Relaxed crystal structures

CuAuS (Cmcm), relaxed in HSE06:
{"group": "Cmcm", "cell": {"a": 4.195, "b": 8.725, "c": 7.029}, "sites": [["Cu", "4c", 0, 0.2477, 0.25], ["Au", "4a", 0, 0, 0], ["S", "4c", 0, 0.8273, 0.25]]}

CuAuS (Cmme), relaxed in HSE06:
{"group": "Cmme", "cell": {"a": 7.442, "b": 7.266, "c": 5.035}, "sites": [["Cu", "4c", 0, 0, 0], ["Au", "4f", 0.25, 0.25, 0.5], ["S", "4g", 0, 0.25, 0.231]]}

CuAuS (Cmme), relaxed in HSEsol:
{"group": "Cmme", "cell": {"a": 7.398, "b": 7.167, "c": 4.94}, "sites": [["Cu", "4c", 0, 0, 0], ["Au", "4f", 0.25, 0.25, 0.5], ["S", "4g", 0, 0.25, 0.2311]]}

RbCu3Se2 (P-3m1), relaxed in HSE06:
{"group": "P-3m1", "cell": {"a": 5.467, "c": 6.718}, "sites": [["Rb", "1a", 0, 0, 0], ["Cu", "3f", 0.5, 0, 0.5], ["Se", "2d", "1/3", "2/3", 0.2514]]}

RbCu3Se2 (C2/m), relaxed in HSE06:
{"group": "C2/m", "cell": {"a": 15.579, "b": 4.094, "c": 8.607, "beta": 111.76}, "sites": [["Rb", "4i", 0.8646, 0, 0.9546], ["Cu", "4i", 0.935, 0, 0.5903], ["Cu", "4i", 0.4116, 0, 0.3781], ["Cu", "4i", 0.3099, 0, 0.5518], ["Se", "4i", 0.4768, 0, 0.7525], ["Se", "4i", 0.8047, 0, 0.3224]]}

RbCu3Se2 (C2), relaxed in HSE06:
{"group": "C2", "cell": {"a": 15.564, "b": 4.103, "c": 8.605, "beta": 111.8}, "sites": [["Rb", "4c", 0.1354, 0, 0.0455], ["Cu", "4c", 0.0642, 0.9933, 0.4091], ["Cu", "4c", 0.0884, 0.5094, 0.6214], ["Cu", "4c", 0.1903, 0.4723, 0.4477], ["Se", "4c", 0.0231, 0.4964, 0.2476], ["Se", "4c", 0.1951, 0.0123, 0.6774]]}

NaCu3Se2 (C2/m), relaxed in HSE06:
{"group": "C2/m", "cell": {"a": 15.276, "b": 3.988, "c": 8.512, "beta": 119.73}, "sites": [["Na", "4i", 0.1328, 0, 0.0779], ["Cu", "4i", 0.0505, 0, 0.3971], ["Cu", "4i", 0.3173, 0, 0.5575], ["Cu", "4i", 0.4037, 0, 0.3616], ["Se", "4i", 0.2085, 0, 0.6882], ["Se", "4i", 0.5014, 0, 0.7916]]}

KCuS (Pnma), relaxed in HSE06:
{"group": "Pnma", "cell": {"a": 10.745, "b": 5.351, "c": 6.323}, "sites": [["K", "4c", 0.1523, 0.25, 0.4779], ["Cu", "4a", 0, 0, 0], ["S", "4c", 0.4109, 0.25, 0.7208]]}
